Relaxed structures from a DFT study of gaseous ZrF2(NH2); name: amidodifluorozirconium

They can include metastable forms and fragments. An ion may have rearranged or come apart. Learned potentials proposed many of the starting structures.

The neutral form of ZrF2(NH2) (2 F, 2 H, 1 N and 1 Zr atoms, doublet), relaxed in ωB97X-D3(BJ):
6
pbc="F F F"
Zr 0.002 -0.264 -0.876
F 0.05 -2.152 -1.236
F -0.042 1.11 -2.219
N -0.002 0.321 1.063
H -0.032 1.276 1.398
H 0.025 -0.291 1.869

The cation of ZrF2(NH2) (2 F, 2 H, 1 N and 1 Zr atoms, charge +1, singlet), relaxed in ωB97X-D3(BJ):
6
pbc="F F F"
Zr 0.368 -0.378 -0.821
F -0.084 -2.183 -0.793
F -0.213 0.73 -2.198
N 0.076 0.448 0.924
H -0.105 1.436 1.087
H -0.043 -0.053 1.802

The anion of ZrF2(NH2) (2 F, 2 H, 1 N and 1 Zr atoms, charge -1, singlet), relaxed in ωB97X-D3(BJ):
6
pbc="F F F"
Zr 0.006 -0.263 -0.881
F 0.044 -2.173 -1.289
F -0.021 1.118 -2.263
N -0.007 0.326 1.1
H -0.063 1.28 1.432
H 0.041 -0.289 1.901
